Relaxed surfaces of CuCo3Ni3Si14 (R3)

Miller indices refer to the conventional cell with roughly a = 10.0 Å, c = 9.3 Å. A slab's termination, or an adsorbate's site, needn't be the most stable one. Unless it was free, the lattice is the bulk crystal's, which may come from another functional.

A (0001) slab (12 Co, 4 Cu, 12 Ni and 56 Si atoms), relaxed in r2SCAN with the first 42 atoms held:
84
Lattice="10.0211 0 0 5.0106 8.6785 0 0 0 24.9995" pbc="T T F"
Si 4.272 0.776 10.179
Si 10.741 2.091 10.161
Si 7.213 3.312 10.179
Si 3.547 4.591 10.179
Si 10.021 5.786 10.229
Si 6.462 7.01 10.161
Si 12.861 8.256 10.161
Cu 5.011 2.893 10.927
Co 11.467 4.138 10.947
Co 7.871 5.357 10.947
Co 10.725 7.862 10.947
Ni 2.139 0.409 10.961
Ni 8.597 1.648 10.961
Ni 4.295 6.621 10.961
Si 0 0 11.67
Si 6.458 1.2 11.747
Si 2.82 2.486 11.747
Si 9.328 3.742 11.717
Si 5.753 4.993 11.747
Si 12.138 6.207 11.717
Si 8.597 7.408 11.717
Si 2.202 0.419 13.271
Si 8.557 1.698 13.271
Si 5.011 2.893 13.32
Si 11.472 4.117 13.252
Si 7.85 5.363 13.252
Si 4.272 6.562 13.271
Si 10.741 7.877 13.252
Cu 0 0 14.018
Co 6.457 1.245 14.039
Co 2.861 2.464 14.039
Co 5.714 4.969 14.039
Ni 9.306 3.729 14.052
Ni 12.16 6.195 14.052
Ni 8.597 7.434 14.052
Si 4.317 0.849 14.808
Si 10.763 2.1 14.838
Si 7.127 3.315 14.808
Si 3.587 4.515 14.808
Si 10.021 5.786 14.761
Si 6.458 6.985 14.838
Si 12.841 8.271 14.838
Si 6.481 1.209 7.206
Si 2.817 2.462 7.206
Si 9.296 3.629 7.155
Si 5.734 5.008 7.206
Si 12.252 6.236 7.155
Si 8.516 7.492 7.155
Si 0 0 7.268
Cu 10.021 5.786 7.697
Ni 4.301 0.829 7.868
Co 10.733 2.072 7.899
Ni 7.152 3.311 7.868
Ni 3.578 4.539 7.868
Co 6.449 7.026 7.899
Co 12.881 8.259 7.899
Si 2.129 0.415 8.615
Si 8.597 1.637 8.615
Si 5.011 2.893 8.553
Si 11.449 4.123 8.631
Si 7.867 5.381 8.631
Si 4.305 6.627 8.615
Si 10.748 7.854 8.631
Si 0 0 16.42
Si 6.448 1.238 16.356
Si 2.859 2.476 16.356
Si 9.286 3.703 16.39
Si 5.725 4.965 16.356
Si 12.193 6.191 16.39
Si 8.584 7.464 16.39
Ni 4.294 0.838 17.143
Co 10.726 2.08 17.087
Ni 7.148 3.299 17.143
Ni 3.59 4.541 17.143
Co 6.459 7.028 17.087
Co 12.878 8.249 17.087
Cu 10.021 5.786 17.248
Si 2.105 0.425 17.752
Si 8.601 1.611 17.752
Si 5.011 2.893 17.817
Si 11.495 4.051 17.84
Si 7.782 5.377 17.84
Si 4.326 6.643 17.752
Si 10.787 7.929 17.84

A (3-1-21) slab (12 Co, 4 Cu, 12 Ni and 56 Si atoms), relaxed in r2SCAN with the first 42 atoms held:
84
Lattice="6.5597 0 0 -3.2751 13.2526 0 0 0 25.021" pbc="T T F"
Si 4.347 0.045 10.172
Si 1.109 1.901 10.162
Si 4.343 3.777 10.185
Si 1.111 5.68 10.236
Si 4.379 7.595 10.214
Si 1.072 9.424 10.19
Si -2.142 11.346 10.167
Co 2.192 7.574 10.947
Ni 5.467 1.881 10.96
Co 2.172 3.785 10.967
Ni -1.091 5.674 10.975
Co -1.084 9.479 10.971
Cu 2.179 11.38 10.955
Ni -1.076 13.25 10.964
Si 0.006 3.769 11.685
Si 3.259 5.681 11.715
Si 0.016 7.598 11.722
Si 0.039 0.032 11.758
Si 3.264 1.914 11.754
Si 3.306 9.426 11.753
Si -0.04 11.347 11.766
Si 2.19 0.023 13.307
Si 5.442 1.852 13.282
Si 2.228 3.774 13.259
Si -1.118 5.726 13.264
Si 2.204 7.582 13.255
Si -1.121 9.458 13.278
Si 2.206 11.361 13.329
Co 0.002 0.002 14.04
Cu -0.011 3.808 14.047
Co 3.286 1.907 14.063
Ni 3.294 5.677 14.057
Ni 0.002 7.562 14.052
Co 3.267 9.465 14.059
Ni 0.004 11.354 14.067
Si 4.386 0.026 14.815
Si 1.116 1.854 14.845
Si 4.359 7.594 14.846
Si 1.101 9.449 14.777
Si -2.206 11.361 14.807
Si 4.329 3.774 14.859
Si 1.134 5.713 14.851
Si -0.045 7.639 7.132
Si 0.037 0.017 7.241
Si -0.036 3.693 7.202
Si 3.344 5.637 7.18
Si 3.309 9.497 7.219
Si -0.041 11.372 7.213
Si 3.273 1.913 7.255
Cu 1.081 5.697 7.735
Co 1.106 1.898 7.905
Co 4.38 3.794 7.919
Ni 4.366 7.569 7.874
Ni 1.09 9.458 7.862
Co -2.189 11.356 7.912
Ni 1.103 13.248 7.884
Si 2.175 0.002 8.616
Si 5.477 1.902 8.62
Si 2.196 3.775 8.645
Si -1.105 5.677 8.637
Si 2.198 7.585 8.637
Si -1.099 9.47 8.649
Si 2.19 11.349 8.569
Si 0.004 0.008 16.36
Si 3.265 1.885 16.383
Si -0.005 3.783 16.443
Si 3.286 5.685 16.401
Si -0.013 7.567 16.4
Si 3.303 9.467 16.372
Si 0 11.381 16.396
Co 1.082 1.892 17.107
Co 1.085 5.684 17.089
Co 4.373 7.579 17.116
Ni -2.165 11.364 17.143
Ni 1.1 13.247 17.147
Ni 4.359 3.777 17.155
Cu 1.106 9.485 17.274
Si 2.162 0.052 17.795
Si 5.489 1.896 17.8
Si 2.154 3.791 17.77
Si -1.087 5.697 17.776
Si 2.23 7.482 17.814
Si -1.162 9.428 17.852
Si 2.246 11.424 17.876

A (3-1-24) slab (18 Co, 6 Cu, 18 Ni and 84 Si atoms), relaxed in r2SCAN with the first 42 atoms held:
126
Lattice="6.5597 0 0 -2.1897 21.6469 0 0 0 23.6929" pbc="T T F"
Si 1.074 0.788 10.882
Si 3.252 2.317 10.943
Co 1.097 3.098 10.889
Si 5.486 3.88 10.942
Si 1.059 5.405 10.911
Co 5.447 6.186 10.903
Si 3.281 6.904 10.92
Si 5.503 8.479 10.915
Cu 3.264 9.267 10.881
Si 1.045 10.078 10.915
Si 3.291 11.641 10.901
Ni 1.089 12.379 10.907
Si -1.12 13.12 10.901
Si 1.063 14.669 10.856
Ni -1.086 15.461 10.905
Si 3.314 16.255 10.87
Si -1.095 17.803 10.879
Co 3.277 18.537 10.901
Si 1.101 19.312 10.877
Si 3.29 20.844 10.893
Ni 1.087 21.642 10.914
Si -0.032 20.853 12.75
Ni 0.009 -0.001 12.798
Si 4.409 0.793 12.763
Si 0 2.341 12.773
Co 4.372 3.074 12.794
Si 2.196 3.849 12.77
Si 4.385 5.382 12.787
Ni 2.182 6.179 12.807
Si -0.021 6.973 12.775
Si 2.157 8.501 12.836
Co 0.002 9.283 12.782
Si 4.392 10.064 12.835
Si -0.036 11.59 12.804
Co 4.352 12.371 12.796
Si 2.186 13.089 12.813
Si 4.408 14.663 12.808
Cu 2.169 15.451 12.774
Si -0.05 16.263 12.808
Si 2.196 17.825 12.794
Ni -0.006 18.563 12.801
Si 4.344 19.304 12.794
Si 3.359 2.35 7.02
Si 5.434 3.85 7.043
Cu 3.274 18.537 6.991
Si 1.052 0.716 7.107
Ni 1.116 3.086 7.125
Si 1.129 5.477 7.084
Si 3.214 6.885 7.062
Si 5.539 8.532 7.06
Ni 3.267 9.284 7.087
Si 0.987 10.032 7.052
Si 3.337 11.682 7.079
Co 1.085 12.372 7.129
Si -1.158 13.106 7.094
Si 1.106 14.713 7.092
Co -1.126 15.467 7.141
Si 3.182 16.086 7.073
Si -0.975 17.798 7.09
Si 0.957 19.286 7.08
Si 3.394 20.967 7.078
Ni 1.117 21.631 7.125
Co 5.452 6.186 7.156
Si 2.153 8.499 8.872
Si 4.391 10.084 8.886
Si -0.006 11.634 8.931
Si 2.19 13.114 8.923
Si 4.386 14.658 8.945
Si -0.038 16.242 8.936
Si 4.389 0.714 8.973
Si 0.051 2.288 8.979
Cu 4.366 3.083 9.046
Si 2.142 3.896 8.973
Si 4.391 5.467 8.964
Si -0.043 6.939 8.971
Si 2.157 17.781 8.989
Si 4.395 19.339 9.008
Si -0.023 20.854 8.975
Ni 2.177 6.203 9.083
Ni 0 9.284 9.068
Co 4.366 12.355 9.077
Ni 2.178 15.46 9.082
Co -0.002 18.552 9.066
Co 4.366 21.642 9.076
Ni 1.084 3.105 14.624
Ni 5.466 6.183 14.637
Co 3.274 9.26 14.617
Ni 1.086 12.373 14.628
Co -1.091 15.464 14.608
Co 3.268 18.544 14.62
Cu 1.09 21.629 14.621
Si 3.29 2.374 14.728
Si 5.426 3.834 14.722
Si 1.068 5.397 14.725
Si 3.297 6.979 14.727
Si 5.46 8.529 14.69
Si 1.095 10.048 14.696
Si 3.284 11.575 14.722
Si -1.115 13.159 14.716
Si 1.046 0.796 14.762
Si 1.072 14.698 14.808
Si 3.296 16.238 14.801
Si -1.122 17.765 14.759
Si 1.105 19.252 14.78
Si 3.346 20.826 14.76
Co 4.346 3.091 16.54
Co -2.164 21.628 16.544
Si 0.007 2.344 16.617
Si 2.098 3.734 16.643
Si 4.462 5.418 16.62
Si -0.146 6.954 16.635
Si 2.251 8.634 16.61
Ni -0.017 9.305 16.557
Si 4.29 10.009 16.585
Si 0.072 11.663 16.608
Ni 4.368 12.372 16.576
Si 2.109 13.097 16.619
Si 4.446 14.758 16.602
Co 2.19 15.446 16.576
Si -0.072 16.157 16.612
Si 2.292 17.796 16.63
Ni 0.008 18.526 16.608
Si 4.294 19.267 16.616
Si 4.361 0.741 16.653
Cu 2.156 6.194 16.698
Si 0.067 20.912 16.661

A (41-50) slab (18 Co, 6 Cu, 18 Ni and 84 Si atoms), relaxed in r2SCAN with the first 42 atoms held:
126
Lattice="9.2734 0 0 -3.0911 15.3075 0 0 0 23.7039" pbc="T T F"
Ni 0.01 0.007 10.896
Si 6.948 0.002 10.871
Si 3.888 2.219 10.931
Co 6.179 2.177 10.914
Si 8.484 2.195 10.926
Si 0.797 4.333 10.917
Si 5.393 4.349 10.898
Co 3.088 4.368 10.888
Cu -0.024 6.56 10.903
Si 2.369 6.56 10.903
Si 6.902 6.56 10.903
Si 3.857 8.719 10.917
Ni 6.193 8.738 10.9
Si -0.771 8.802 10.898
Ni 3.102 10.936 10.912
Si 5.411 10.902 10.858
Si 0.766 10.96 10.92
Si -2.295 13.129 10.86
Co -0.003 13.136 10.905
Si 2.302 13.137 10.883
Si -0.771 15.284 10.952
Si 0.766 1.12 12.814
Ni 3.102 1.096 12.805
Si 5.411 1.062 12.751
Co -0.003 3.295 12.799
Si 2.302 3.296 12.777
Si 6.979 3.289 12.754
Si -0.771 5.444 12.846
Si 3.857 5.469 12.765
Ni 6.193 5.474 12.79
Co 3.088 7.644 12.808
Si 0.797 7.686 12.825
Si 5.393 7.662 12.82
Co -0.003 9.835 12.782
Si 2.302 9.816 12.792
Si 6.979 9.8 12.81
Si -0.722 12.027 12.796
Si 3.81 12.027 12.796
Cu 6.159 12.027 12.796
Si 0.766 14.186 12.811
Ni 3.102 14.205 12.794
Si 5.411 14.269 12.792
Si 2.391 0.051 7.04
Cu 3.086 10.925 6.974
Si 3.87 2.132 7.059
Si 8.517 2.267 7.074
Si 0.714 4.316 7.064
Ni 3.089 4.373 7.123
Si 5.458 4.439 7.094
Si 6.888 6.519 7.065
Co -0.021 6.554 7.131
Si 2.33 6.614 7.096
Si 3.827 8.574 7.069
Si -0.772 8.778 7.075
Co 6.155 8.763 7.132
Si 0.642 10.831 7.054
Si 5.54 11.016 7.087
Si -2.359 13.051 7.106
Ni 0.023 13.104 7.121
Si 2.4 13.271 7.063
Ni -3.064 15.304 7.122
Si 3.844 15.279 7.107
Co 6.19 2.193 7.159
Si -0.782 5.451 8.884
Si 0.79 7.644 8.893
Si 5.385 7.681 8.934
Si 6.94 9.836 8.932
Si 0.713 1.098 8.95
Si 5.488 1.095 8.968
Si 2.312 3.343 8.962
Si 6.93 3.258 8.978
Si 3.855 5.492 8.978
Si 2.326 9.818 8.974
Si -0.788 12.032 8.993
Si 3.886 12.051 8.962
Si 0.81 14.164 8.976
Si 5.395 14.194 8.96
Cu 3.074 1.095 9.066
Ni 0.001 3.276 9.075
Ni 6.185 5.478 9.079
Co 3.08 7.666 9.078
Ni 0.015 9.843 9.064
Co 6.179 12.023 9.088
Co 3.095 14.2 9.067
Cu 6.165 2.184 14.635
Ni 3.102 4.371 14.624
Ni 0.01 6.564 14.637
Co 6.176 8.765 14.625
Ni 3.1 10.933 14.623
Co -0.002 13.118 14.626
Co 6.183 15.29 14.607
Si 8.572 2.179 14.734
Si 0.758 4.335 14.741
Si 5.416 4.436 14.739
Si 2.318 6.539 14.706
Si 3.889 8.746 14.695
Si -0.792 8.766 14.715
Si 0.755 10.949 14.703
Si -0.789 15.283 14.744
Si 3.809 2.181 14.764
Si 6.939 6.581 14.753
Si 5.418 10.917 14.816
Si -2.286 13.145 14.799
Si 2.297 13.146 14.769
Si 3.896 15.25 14.772
Co 0.007 3.264 16.548
Co 6.171 5.467 16.539
Si 0.728 1.023 16.59
Ni 3.102 1.087 16.59
Si 2.327 3.35 16.62
Si 3.844 5.339 16.638
Si -0.768 5.482 16.602
Si 0.634 7.571 16.636
Si 5.519 7.709 16.605
Si 6.91 9.758 16.616
Ni -0.003 9.851 16.572
Si 2.349 9.975 16.614
Si 3.804 11.989 16.625
Ni 6.193 12.028 16.622
Si -0.703 12.121 16.62
Si 0.745 14.135 16.604
Co 3.103 14.214 16.568
Si 5.467 14.306 16.622
Si 5.487 1.141 16.679
Si 6.948 3.238 16.66
Cu 3.069 7.658 16.69
